Relaxed structures from a DFT study of a regular Si-Si bond near the interface of nitrided SiO2 on Si(001)

They can include metastable forms and reference structures, such as a clean host or a free molecule. Learned potentials proposed many of the starting structures, and made any amorphous part.

A reaction's end (H6N9O79Si169, charge +1), relaxed in HSE06:
263
Lattice="12.1738 0 0 0 12.1738 0 0.1774 0.0424 29.7856" pbc="T T T"
O 0.739 5.754 0.158
O 4.876 9.833 0.188
O 7.214 2.591 0.339
Si 10.7 11.731 0.342
Si 1.611 0.295 0.377
Si 8.761 3.048 0.575
Si 4.024 5.375 0.574
Si 10.765 7.88 0.618
Si 6.367 10.364 0.623
Si 5.779 1.912 0.68
O 1.288 3.403 0.667
Si 3.426 9.273 0.73
Si 8.494 6.99 0.752
Si 0.072 6.336 1.574
Si 9.792 1.26 1.748
Si 1.41 2.203 1.768
Si 10.941 9.881 1.818
Si 4.854 3.661 1.919
Si 8.612 4.96 1.907
Si 3.755 7.286 1.889
Si 7.35 8.641 1.916
Si 6.1 0.033 2.014
Si 2.42 10.932 1.966
Si 11.641 1.839 3.115
Si 10.561 5.439 3.102
Si 1.838 6.755 3.135
Si 8.026 0.612 3.224
Si 6.737 4.32 3.21
Si 0.597 10.301 3.249
Si 3.081 2.965 3.264
Si 5.557 7.914 3.251
Si 9.166 9.285 3.252
Si 4.236 11.638 3.305
Si 9.856 7.326 4.447
Si 0.035 0.021 4.535
Si 7.378 2.47 4.538
Si 11.057 3.647 4.531
Si 2.431 4.881 4.491
Si 6.147 6.103 4.608
Si 1.249 8.506 4.592
Si 4.895 9.756 4.572
Si 3.7 1.24 4.696
Si 8.576 11.026 4.666
Si 9.207 3.076 5.891
Si 0.664 4.274 5.916
Si 4.269 5.485 5.884
Si 8.028 6.719 5.868
Si 11.598 7.916 5.92
Si 3.085 9.13 5.929
Si 6.719 10.376 5.941
Si 1.835 0.617 5.955
Si 5.575 1.855 5.95
Si 10.429 11.609 5.961
Si 7.374 8.53 7.249
Si 6.138 0.019 7.307
Si 9.805 1.265 7.283
Si 1.263 2.464 7.293
Si 4.915 3.684 7.272
Si 8.6 4.904 7.258
Si 0.044 6.098 7.273
Si 3.69 7.298 7.276
Si 11.018 9.75 7.285
Si 2.472 10.954 7.283
Si 7.984 0.624 8.63
Si 3.096 3.064 8.643
Si 6.751 4.306 8.612
Si 10.408 5.509 8.64
Si 1.866 6.7 8.642
Si 5.539 7.912 8.609
Si 9.18 9.147 8.629
Si 0.669 10.336 8.65
Si 4.296 11.577 8.638
Si 11.618 1.866 8.651
Si 3.684 1.228 9.988
Si 7.366 2.462 9.952
Si 11.03 3.7 9.997
Si 2.5 4.894 10.016
Si 6.143 6.113 10.002
Si 9.785 7.329 10.004
Si 1.264 8.512 10.019
Si 4.906 9.733 9.975
Si 8.576 10.966 9.988
Si 0.062 12.184 9.969
Si 5.534 1.847 11.291
Si 9.189 3.092 11.307
Si 6.732 10.348 11.322
Si 10.424 11.563 11.318
Si 1.867 0.603 11.357
Si 0.678 4.276 11.375
Si 4.319 5.541 11.384
Si 7.965 6.71 11.37
Si 11.601 7.929 11.378
Si 3.094 9.115 11.37
Si 9.841 1.257 12.6
Si 6.09 12.182 12.638
Si 1.3 2.433 12.72
Si 4.97 3.674 12.651
Si 8.581 4.87 12.723
Si 12.229 6.102 12.726
Si 7.324 8.536 12.71
Si 10.999 9.771 12.735
Si 2.443 10.932 12.715
Si 3.713 7.352 12.812
Si 7.982 0.671 13.852
Si 11.621 1.802 14.046
Si 3.187 3.047 14.005
Si 9.152 9.146 14.043
Si 4.272 11.55 14.03
Si 6.745 4.277 14.074
Si 10.417 5.449 14.078
Si 1.834 6.723 14.128
Si 0.641 10.318 14.142
Si 5.566 7.976 14.182
Si 7.332 2.374 15.321
Si 8.45 11.065 15.253
Si 3.748 1.218 15.366
Si 11.083 3.627 15.445
Si 2.538 4.835 15.351
Si 9.784 7.293 15.367
Si 6.164 6.058 15.488
Si 4.948 9.871 15.541
Si 12.246 12.184 15.482
Si 1.198 8.51 15.578
Si 5.733 1.267 16.624
Si 9.244 2.765 16.596
Si 10.224 11.706 16.604
Si 1.874 0.906 16.744
Si 0.904 3.869 16.701
Si 4.175 5.819 16.718
Si 7.929 6.982 16.722
Si 6.59 11.21 16.692
H 9.779 1.243 16.802
Si 3.189 8.884 16.807
H 10.848 9.488 16.808
Si 11.391 8.085 16.855
O 3.709 7.353 17.015
O 7.257 8.498 17.012
O 1.363 2.386 17.255
H 5.574 1.839 17.987
O 0.735 4.88 17.955
O 2.32 12.141 18.007
O 8.958 3.364 18.097
O 4.233 5.161 18.209
N 9.985 11.241 18.236
N 7.202 10.812 18.335
N 3.018 9.484 18.445
O 0.426 10.443 18.401
Si 7.048 9.104 18.519
Si 1.967 10.785 18.831
Si 8.412 6.679 19.017
O 5.573 8.759 19.028
Si 8.493 11.678 19.06
O 8.292 1.128 19.153
Si 11.188 7.473 19.239
Si 11.228 10.542 19.253
O 8.127 8.269 19.411
Si 8.385 2.723 19.493
Si 0.848 5.23 19.528
O 7.176 5.794 19.538
Si 4.08 8.741 19.617
Si 3.82 5.589 19.726
N 9.96 6.213 19.657
O 0.433 6.798 19.684
O 6.901 3.252 19.905
O 3.737 7.191 19.933
O 2.347 4.992 20.067
N 10.968 9.005 20.075
O 11.888 4.353 20.274
O 1.976 11.03 20.421
O 11.336 11.709 20.38
Si 6.552 4.71 20.554
O 8.756 11.209 20.585
Si 10.376 4.807 20.696
O 4.956 4.914 20.661
N 9.398 3.311 20.775
O 4.042 9.615 20.981
Si 10.084 11.694 21.415
Si 2.919 10.572 21.657
Si 10.722 9.016 21.816
O 7.33 4.985 21.946
O 9.845 0.925 22.063
O 10.501 5.343 22.234
Si 9.304 2.413 22.303
O 9.416 8.195 22.268
O 3.478 11.934 22.309
O 10.458 10.509 22.411
O 12.029 8.492 22.604
O 2.157 9.704 22.767
O 7.843 2.229 23.01
O 5.838 0.51 23.078
O 10.372 3.024 23.327
Si 7.033 5.644 23.395
Si 10.986 4.497 23.537
O 5.438 5.531 23.464
O 7.423 7.208 23.539
Si 4.306 0.312 23.57
O 0.416 4.444 23.625
Si 0.939 9.121 23.635
Si 8.718 8.17 23.744
Si 6.98 1.23 23.978
O 2.888 5.257 24.013
O 3.844 1.759 24.163
O 8.363 9.653 24.315
O 7.778 4.778 24.541
O 7.918 0.08 24.562
Si 4.367 5.435 24.64
O 1.399 7.925 24.61
O 0.364 10.299 24.562
Si 1.57 4.652 24.728
H 9.637 7.538 24.683
O 4.167 11.386 24.747
O 10.349 5.046 24.908
O 10.274 11.433 25.085
O 6.178 1.964 25.218
Si 8.716 10.999 25.164
Si 4.621 2.459 25.435
O 4.656 4.079 25.475
O 4.531 6.786 25.506
O 1.886 3.31 25.558
Si 8.96 4.644 25.649
Si 11.648 10.917 25.747
O 1.094 5.663 25.869
O 5.352 9.388 25.915
Si 0.876 7.232 25.976
O 11.48 7.425 26.25
Si 4.353 10.653 26.158
O 9.051 3.153 26.268
Si 5.253 7.861 26.48
O 0.325 12.053 26.503
O 2.973 10.005 26.723
O 8.351 10.785 26.72
O 6.724 7.364 26.84
N 3.776 2.057 26.904
O 8.693 5.658 26.852
O 11.252 9.866 26.898
Si 2.289 2.937 27.084
O 1.671 7.798 27.245
O 9.2 8.196 27.267
Si 10.797 8.398 27.337
O 4.834 11.755 27.259
O 10.797 1.514 27.494
Si 8.137 7.009 27.508
Si 9.391 2.281 27.6
O 1.156 2.015 27.725
Si 2.854 8.742 27.741
Si 12.234 0.853 27.771
H 7.267 1.361 27.812
O 4.269 7.943 27.765
N 8.232 1.063 27.868
Si 4.205 0.858 28.057
O 2.331 4.236 28.074
Si 8.442 11.564 28.137
O 11.321 8.1 28.82
O 9.526 3.321 28.853
O 9.865 11.346 28.905
O 2.946 0.438 28.988
O 5.343 1.487 29.021
O 7.951 6.78 29.081
O 7.307 10.865 29.052
H 5.11 5.617 29.2
O 2.567 9.191 29.251
N 0.209 0.121 29.356
Si 2.083 4.689 29.627

A reaction's end (H6N9O79Si169, charge +1), relaxed in HSE06:
263
Lattice="12.1738 0 0 0 12.1738 0 0.1774 0.0424 29.7856" pbc="T T T"
O 0.738 5.751 0.157
O 4.874 9.833 0.187
O 7.217 2.589 0.334
Si 10.701 11.727 0.343
Si 1.611 0.292 0.378
Si 8.764 3.045 0.574
Si 4.023 5.375 0.573
Si 10.767 7.878 0.616
Si 6.366 10.361 0.626
Si 5.782 1.912 0.681
O 1.287 3.397 0.663
Si 8.495 6.988 0.749
Si 3.425 9.271 0.731
Si 0.072 6.335 1.575
Si 9.794 1.258 1.748
Si 1.409 2.202 1.769
Si 10.943 9.878 1.818
Si 4.855 3.661 1.917
Si 8.613 4.959 1.904
Si 3.755 7.286 1.89
Si 7.35 8.639 1.915
Si 6.103 0.033 2.014
Si 2.42 10.931 1.967
Si 11.64 1.841 3.115
Si 10.56 5.44 3.102
Si 1.837 6.756 3.135
Si 8.027 0.614 3.225
Si 6.737 4.322 3.208
Si 0.597 10.302 3.25
Si 3.08 2.967 3.263
Si 5.558 7.915 3.251
Si 9.166 9.286 3.251
Si 4.237 11.641 3.304
Si 9.856 7.329 4.447
Si 0.036 0.024 4.535
Si 7.379 2.473 4.538
Si 11.056 3.65 4.531
Si 2.43 4.884 4.49
Si 6.148 6.105 4.607
Si 1.251 8.508 4.591
Si 4.898 9.761 4.57
Si 3.701 1.244 4.696
Si 8.579 11.027 4.665
Si 9.206 3.082 5.892
Si 0.664 4.279 5.915
Si 4.269 5.489 5.882
Si 8.028 6.725 5.868
Si 11.6 7.921 5.919
Si 3.088 9.136 5.926
Si 6.722 10.381 5.939
Si 1.836 0.621 5.956
Si 5.575 1.861 5.951
Si 10.43 11.614 5.961
Si 7.375 8.536 7.25
Si 6.142 0.025 7.305
Si 9.806 1.271 7.283
Si 1.263 2.471 7.292
Si 4.916 3.692 7.273
Si 8.6 4.911 7.26
Si 0.046 6.105 7.273
Si 3.693 7.305 7.271
Si 11.02 9.755 7.283
Si 2.474 10.958 7.282
Si 7.985 0.634 8.631
Si 3.095 3.074 8.641
Si 6.749 4.319 8.615
Si 10.408 5.518 8.639
Si 1.871 6.712 8.637
Si 5.539 7.917 8.609
Si 9.182 9.154 8.627
Si 0.671 10.341 8.65
Si 4.301 11.582 8.633
Si 11.619 1.875 8.651
Si 0.065 0.018 9.966
Si 3.687 1.234 9.978
Si 7.368 2.476 9.951
Si 11.032 3.712 9.996
Si 2.507 4.91 10.01
Si 6.146 6.127 10.011
Si 9.787 7.338 10.005
Si 1.264 8.518 10.022
Si 4.903 9.737 9.974
Si 8.578 10.974 9.985
Si 1.874 0.61 11.349
Si 5.531 1.859 11.283
Si 9.192 3.108 11.307
Si 6.732 10.351 11.314
Si 10.425 11.575 11.314
Si 0.685 4.301 11.365
Si 4.319 5.552 11.392
Si 7.972 6.724 11.379
Si 11.602 7.935 11.383
Si 3.088 9.129 11.376
Si 9.843 1.27 12.592
Si 6.085 12.188 12.616
Si 1.323 2.459 12.687
Si 4.981 3.683 12.655
Si 8.59 4.885 12.732
Si 12.221 6.108 12.74
Si 7.335 8.555 12.72
Si 11.004 9.782 12.731
Si 2.431 10.944 12.725
Si 3.703 7.366 12.819
Si 7.968 0.671 13.827
Si 11.652 1.843 13.997
Si 3.192 3.066 14.001
Si 4.275 11.562 14.02
Si 6.763 4.263 14.08
Si 10.421 5.441 14.109
Si 1.817 6.748 14.143
Si 9.168 9.172 14.057
Si 5.569 7.979 14.175
Si 0.618 10.355 14.161
Si 7.387 2.369 15.322
Si 8.511 11.105 15.256
Si 3.757 1.231 15.359
Si 2.521 4.85 15.352
Si 9.781 7.308 15.371
Si 12.213 0.072 15.462
Si 11.052 3.587 15.457
Si 6.155 6.048 15.473
Si 4.96 9.878 15.525
Si 1.173 8.547 15.601
Si 10.1 0.076 16.519
Si 5.757 1.275 16.598
Si 9.342 2.46 16.608
Si 6.627 11.22 16.645
Si 1.867 0.929 16.717
Si 0.881 3.871 16.689
Si 4.167 5.829 16.709
Si 7.918 6.964 16.705
Si 3.197 8.9 16.797
Si 11.355 8.107 16.893
O 3.715 7.37 17.009
O 7.225 8.472 17.005
H 10.742 9.476 17.051
O 1.375 2.403 17.262
H 5.597 1.82 17.972
O 0.719 4.881 17.954
O 2.312 12.158 17.986
O 9.034 3.183 18.089
O 4.232 5.178 18.206
N 7.275 10.791 18.294
N 10.069 11.615 18.296
N 3.045 9.506 18.44
O 0.447 10.448 18.401
Si 7.065 9.091 18.503
H 10.509 0.264 18.724
Si 1.997 10.806 18.817
Si 8.414 6.676 19.001
O 5.602 8.793 19.067
Si 8.415 11.718 19.119
Si 11.183 7.425 19.224
O 8.155 1.122 19.314
Si 11.274 10.484 19.264
O 8.175 8.28 19.377
Si 8.368 2.734 19.498
Si 0.843 5.211 19.528
O 7.139 5.875 19.557
Si 4.093 8.756 19.617
Si 3.813 5.604 19.718
N 9.949 6.183 19.658
O 0.422 6.776 19.712
O 6.901 3.329 19.853
O 3.735 7.208 19.922
O 2.346 4.994 20.062
N 10.955 8.978 20.063
O 11.885 4.328 20.275
O 1.987 11.052 20.409
O 11.352 11.649 20.406
Si 6.538 4.758 20.547
O 8.777 11.143 20.581
Si 10.375 4.785 20.7
O 4.943 4.938 20.668
N 9.389 3.299 20.783
O 4.042 9.625 20.985
Si 10.085 11.65 21.438
Si 2.915 10.582 21.653
Si 10.718 8.979 21.819
O 7.33 4.989 21.939
O 9.841 0.899 22.034
O 10.504 5.322 22.237
Si 9.305 2.393 22.3
O 9.411 8.165 22.267
O 3.468 11.941 22.315
O 10.455 10.469 22.43
O 12.035 8.468 22.589
O 2.14 9.71 22.751
O 7.849 2.205 23.012
O 5.834 0.503 23.079
O 10.385 2.992 23.317
Si 7.035 5.632 23.396
Si 10.992 4.469 23.537
O 5.44 5.515 23.466
Si 4.302 0.311 23.576
O 0.422 4.421 23.622
O 7.419 7.197 23.551
Si 0.937 9.111 23.627
Si 8.719 8.15 23.751
Si 6.977 1.216 23.983
O 2.892 5.247 24.013
O 3.846 1.758 24.169
O 8.373 9.637 24.316
O 7.785 4.76 24.532
O 7.911 0.058 24.558
Si 4.369 5.427 24.642
O 1.405 7.92 24.602
O 0.35 10.285 24.551
Si 1.574 4.64 24.726
H 9.645 7.517 24.681
O 4.164 11.381 24.748
O 10.354 5.016 24.907
O 10.271 11.428 25.081
O 6.18 1.955 25.22
Si 8.717 10.985 25.169
Si 4.624 2.455 25.442
O 4.661 4.075 25.482
O 4.532 6.783 25.501
O 1.891 3.302 25.56
Si 8.961 4.627 25.647
Si 11.646 10.909 25.744
O 1.092 5.657 25.859
O 5.354 9.384 25.913
Si 0.881 7.226 25.97
O 11.485 7.423 26.241
Si 4.353 10.648 26.16
O 9.046 3.137 26.267
Si 5.255 7.856 26.478
O 0.326 12.044 26.497
O 2.974 9.998 26.723
O 8.354 10.773 26.723
O 8.692 5.648 26.843
O 6.727 7.356 26.833
N 3.779 2.053 26.908
O 11.248 9.86 26.894
Si 2.29 2.932 27.087
O 1.678 7.789 27.238
O 9.204 8.184 27.256
Si 10.799 8.39 27.333
O 4.835 11.751 27.259
O 10.796 1.501 27.487
Si 8.139 6.999 27.503
Si 9.392 2.269 27.602
O 1.155 2.007 27.72
Si 2.857 8.735 27.741
Si 12.235 0.843 27.769
H 7.268 1.352 27.831
O 4.273 7.938 27.763
N 8.232 1.051 27.871
Si 4.207 0.853 28.061
O 2.328 4.232 28.073
Si 8.443 11.554 28.141
O 9.53 3.312 28.85
O 11.323 8.091 28.814
O 9.867 11.335 28.906
O 2.947 0.435 28.989
O 5.348 1.481 29.021
O 7.955 6.775 29.075
O 7.306 10.856 29.052
H 5.104 5.622 29.199
O 2.568 9.182 29.25
N 0.21 0.115 29.353
Si 2.082 4.687 29.628
